Relaxed surfaces of Fe2Ni2Ga (R-3m)

Miller indices refer to the conventional cell with roughly a = 4.0 Å, c = 12.5 Å. A slab's termination, or an adsorbate's site, needn't be the most stable one. Unless it was free, the lattice is the bulk crystal's, which may come from another functional.

A (01-15) slab (10 Fe, 5 Ga and 10 Ni atoms, net moment 31.3 μB), relaxed in RPBE:
25
Lattice="4.0695 0 0 2.0347 7.2584 0 0 0 22.4378" pbc="T T F"
Ga 2.035 1.553 6.884
Fe 2.035 4.376 7.096
Fe 4.069 5.943 7.134
Ni 4.069 0.115 7.184
Ni 4.069 2.982 7.166
Ni 2.035 0.2 9.126
Fe 2.035 3.057 9.138
Ni 4.069 4.511 9.126
Fe 4.069 1.605 9.164
Ga 2.035 5.963 9.178
Ni 2.035 1.666 11.214
Ga 4.069 3.109 11.219
Ni 2.035 4.552 11.224
Fe 4.069 6.012 11.174
Fe 4.069 0.206 11.264
Ga 2.035 0.254 13.26
Ni 4.069 1.707 13.312
Fe 2.035 3.161 13.299
Fe 4.069 4.613 13.274
Ni 2.035 6.018 13.311
Fe 4.069 0.275 15.304
Fe 2.035 1.841 15.341
Ni 4.069 3.236 15.272
Ni 4.069 6.103 15.254
Ga 2.035 4.665 15.554

A (01-15) slab with O added as an adsorbate (20 Fe, 10 Ga, 20 Ni and 1 O atoms, net moment 62.6 μB), relaxed in RPBE with the first 30 atoms held:
51
Lattice="2.0347 7.2584 0 -8.139 0 0 0 0 22.4378" pbc="T T F"
Ga -6.104 1.553 5.634
Ga -2.035 1.553 5.634
Fe -6.104 4.376 5.846
Fe -2.035 4.376 5.846
Ni -4.069 0.115 5.934
Ni 0 0.115 5.934
Ni -4.069 2.982 5.916
Ni 0 2.982 5.916
Fe -4.069 5.943 5.884
Fe 0 5.943 5.884
Ni -6.104 0.2 7.876
Ni -2.035 0.2 7.876
Fe -4.069 1.605 7.914
Fe 0 1.605 7.914
Fe -6.104 3.057 7.888
Fe -2.035 3.057 7.888
Ni -4.069 4.511 7.876
Ni 0 4.511 7.876
Ga -6.104 5.963 7.928
Ga -2.035 5.963 7.928
Fe -4.069 6.012 9.924
Fe 0 6.012 9.924
Fe -4.069 0.206 10.014
Fe 0 0.206 10.014
Ni -6.104 1.666 9.964
Ni -2.035 1.666 9.964
Ga -4.069 3.109 9.969
Ga 0 3.109 9.969
Ni -6.104 4.552 9.974
Ni -2.035 4.552 9.974
Ga -6.084 0.25 12.004
Ga -2.005 0.271 12.029
Ni -4.054 1.698 12.046
Fe -6.068 3.167 12.048
Fe -4.037 4.61 12.026
Fe 0.013 4.61 12.001
Ni 0.027 1.711 12.087
Fe -2.014 3.15 12.063
Ni -6.085 6.013 12.055
Ni -2.005 6.055 12.062
Ni 0.085 3.278 14.014
Ni -3.983 6.096 13.99
Ni 0.096 6.052 13.972
Fe -8.061 0.258 14.055
Fe -3.993 0.269 14.136
Fe -6.1 1.816 14.08
Ni -3.992 3.263 14.073
Fe -1.88 1.834 14.17
Ga -6.005 4.669 14.305
Ga -1.954 4.706 14.25
O -3.471 1.718 15.192

A (01-15) slab with O added as an adsorbate (20 Fe, 10 Ga, 20 Ni and 1 O atoms, net moment 62.9 μB), relaxed in RPBE with the first 30 atoms held:
51
Lattice="2.0347 7.2584 0 -8.139 0 0 0 0 22.4378" pbc="T T F"
Ga -6.104 1.553 5.634
Ga -2.035 1.553 5.634
Fe -6.104 4.376 5.846
Fe -2.035 4.376 5.846
Ni -4.069 0.115 5.934
Ni 0 0.115 5.934
Ni -4.069 2.982 5.916
Ni 0 2.982 5.916
Fe -4.069 5.943 5.884
Fe 0 5.943 5.884
Ni -6.104 0.2 7.876
Ni -2.035 0.2 7.876
Fe -4.069 1.605 7.914
Fe 0 1.605 7.914
Fe -6.104 3.057 7.888
Fe -2.035 3.057 7.888
Ni -4.069 4.511 7.876
Ni 0 4.511 7.876
Ga -6.104 5.963 7.928
Ga -2.035 5.963 7.928
Fe -4.069 6.012 9.924
Fe 0 6.012 9.924
Fe -4.069 0.206 10.014
Fe 0 0.206 10.014
Ni -6.104 1.666 9.964
Ni -2.035 1.666 9.964
Ga -4.069 3.109 9.969
Ga 0 3.109 9.969
Ni -6.104 4.552 9.974
Ni -2.035 4.552 9.974
Ga -6.099 0.249 12.028
Ga -2.026 0.246 12.003
Fe -6.103 3.17 12.032
Fe -2.034 3.151 12.044
Fe -4.061 4.616 12.001
Fe -0.007 4.631 12.043
Ni -4.064 1.683 12.081
Ni 0.002 1.697 12.05
Ni -6.11 6.028 12.065
Ni -2.031 6.048 12.079
Ni -0.063 3.227 14.006
Ni -4.137 3.273 13.99
Ni -4.123 6.06 13.998
Fe 0.015 0.3 14.064
Fe -6.174 1.856 14.076
Ni -0.045 6.103 14.076
Fe -4.187 0.294 14.157
Fe -2.073 1.822 14.163
Ga -2.087 4.627 14.255
Ga -6.175 4.658 14.293
O -2.642 0.365 15.225

A (01-15) slab (20 Fe, 10 Ga and 20 Ni atoms, net moment 62.8 μB), relaxed in RPBE with the first 30 atoms held:
50
Lattice="2.0347 7.2584 0 -8.139 0 0 0 0 22.4378" pbc="T T F"
Ga -6.104 1.553 5.634
Ga -2.035 1.553 5.634
Fe -6.104 4.376 5.846
Fe -2.035 4.376 5.846
Ni -4.069 0.115 5.934
Ni 0 0.115 5.934
Ni -4.069 2.982 5.916
Ni 0 2.982 5.916
Fe -4.069 5.943 5.884
Fe 0 5.943 5.884
Ni -6.104 0.2 7.876
Ni -2.035 0.2 7.876
Fe -4.069 1.605 7.914
Fe 0 1.605 7.914
Fe -6.104 3.057 7.888
Fe -2.035 3.057 7.888
Ni -4.069 4.511 7.876
Ni 0 4.511 7.876
Ga -6.104 5.963 7.928
Ga -2.035 5.963 7.928
Fe -4.069 6.012 9.924
Fe 0 6.012 9.924
Fe -4.069 0.206 10.014
Fe 0 0.206 10.014
Ni -6.104 1.666 9.964
Ni -2.035 1.666 9.964
Ga -4.069 3.109 9.969
Ga 0 3.109 9.969
Ni -6.104 4.552 9.974
Ni -2.035 4.552 9.974
Ga -6.088 0.253 12.012
Ga -2.014 0.254 12.014
Fe -6.083 3.163 12.048
Fe -2.016 3.161 12.049
Fe -4.052 4.614 12.02
Fe 0.017 4.614 12.019
Ni -4.05 1.705 12.061
Ni 0.022 1.71 12.065
Ni -6.087 6.016 12.059
Ni -2.017 6.02 12.063
Ni -4.041 3.237 14.017
Ni 0.029 3.245 14.019
Ni -4.041 6.101 14.004
Ni 0.029 6.097 14.003
Fe -4.04 0.278 14.056
Fe 0.028 0.274 14.051
Fe -6.078 1.841 14.088
Fe -2.003 1.843 14.091
Ga -6.073 4.667 14.311
Ga -2.009 4.666 14.313
